Relaxed structures from a DFT study of the reaction Ru(dmbd)(CO)3* → Ru(CO)3* + dmbd* on Ru(0001) precovered with 5.0 O per nm²

They can include metastable forms and reference structures, such as a clean host or a free molecule. Learned potentials proposed many of the starting structures, and made any amorphous part.

A slab (O8Ru100), relaxed in rev-vdW-DF2 with the first 50 atoms held:
108
Lattice="13.5531 0 0 -6.7765 11.7373 0 0 0 25" pbc="T T F"
Ru 0 1.565 6
Ru 2.711 1.565 6
Ru 5.421 1.565 6
Ru 8.132 1.565 6
Ru 10.842 1.565 6
Ru -1.355 3.912 6
Ru 1.355 3.912 6
Ru 4.066 3.912 6
Ru 6.777 3.912 6
Ru 9.487 3.912 6
Ru -2.711 6.26 6
Ru 0 6.26 6
Ru 2.711 6.26 6
Ru 5.421 6.26 6
Ru 8.132 6.26 6
Ru -4.066 8.607 6
Ru -1.355 8.607 6
Ru 1.355 8.607 6
Ru 4.066 8.607 6
Ru 6.776 8.607 6
Ru -5.421 10.955 6
Ru -2.711 10.955 6
Ru 0 10.955 6
Ru 2.711 10.955 6
Ru 5.421 10.955 6
Ru 1.355 0.782 8.138
Ru 4.066 0.782 8.138
Ru 6.777 0.782 8.138
Ru 9.487 0.782 8.138
Ru 12.198 0.782 8.138
Ru 0 3.13 8.138
Ru 2.711 3.13 8.138
Ru 5.421 3.13 8.138
Ru 8.132 3.13 8.138
Ru 10.843 3.13 8.138
Ru -1.355 5.477 8.138
Ru 1.355 5.477 8.138
Ru 4.066 5.477 8.138
Ru 6.777 5.477 8.138
Ru 9.487 5.477 8.138
Ru -2.711 7.825 8.138
Ru 0 7.825 8.138
Ru 2.711 7.825 8.138
Ru 5.421 7.825 8.138
Ru 8.132 7.825 8.138
Ru -4.066 10.172 8.138
Ru -1.355 10.172 8.138
Ru 1.355 10.172 8.138
Ru 4.066 10.172 8.138
Ru 6.777 10.172 8.138
Ru 5.424 1.556 10.25
Ru 5.43 6.25 10.247
Ru 2.706 1.546 10.286
Ru 8.127 1.549 10.281
Ru 0.013 1.555 10.265
Ru 10.844 1.555 10.273
Ru -1.35 3.929 10.293
Ru 1.357 3.924 10.292
Ru 4.071 3.921 10.299
Ru 6.781 3.925 10.296
Ru 9.489 3.93 10.279
Ru -2.706 6.245 10.261
Ru 2.71 6.243 10.291
Ru 8.133 6.247 10.27
Ru -0.005 6.254 10.251
Ru -4.059 8.614 10.299
Ru -1.343 8.598 10.29
Ru 1.351 8.613 10.281
Ru 4.075 8.613 10.278
Ru 6.764 8.608 10.303
Ru -5.421 10.969 10.26
Ru -2.712 10.965 10.299
Ru 0.009 10.962 10.272
Ru 2.712 10.957 10.262
Ru 5.419 10.955 10.28
Ru 9.492 0.79 12.337
Ru 8.183 3.123 12.329
Ru 10.807 3.124 12.323
Ru 2.711 7.871 12.314
Ru -1.366 10.123 12.335
Ru 1.341 10.185 12.339
Ru 4.092 10.18 12.341
Ru 6.857 0.743 12.394
Ru 4.078 0.776 12.438
Ru 12.107 0.771 12.392
Ru -0.043 3.164 12.368
Ru 2.711 3.217 12.41
Ru 5.467 3.17 12.375
Ru -1.348 5.434 12.443
Ru 1.443 5.435 12.403
Ru 3.987 5.438 12.398
Ru 6.774 5.426 12.444
Ru -2.701 7.927 12.406
Ru 0.044 7.928 12.402
Ru 5.38 7.925 12.402
Ru 8.124 7.855 12.378
Ru -4.003 10.109 12.399
Ru 6.729 10.104 12.397
Ru 1.36 0.786 12.484
Ru 9.494 5.439 12.456
O -0.151 1.623 13.608
O 5.544 1.592 13.587
O 0.116 6.311 13.567
O 5.31 6.307 13.571
O 8.119 6.32 13.626
O -2.688 6.353 13.608
O -5.415 10.79 13.611
O 2.753 1.685 13.651
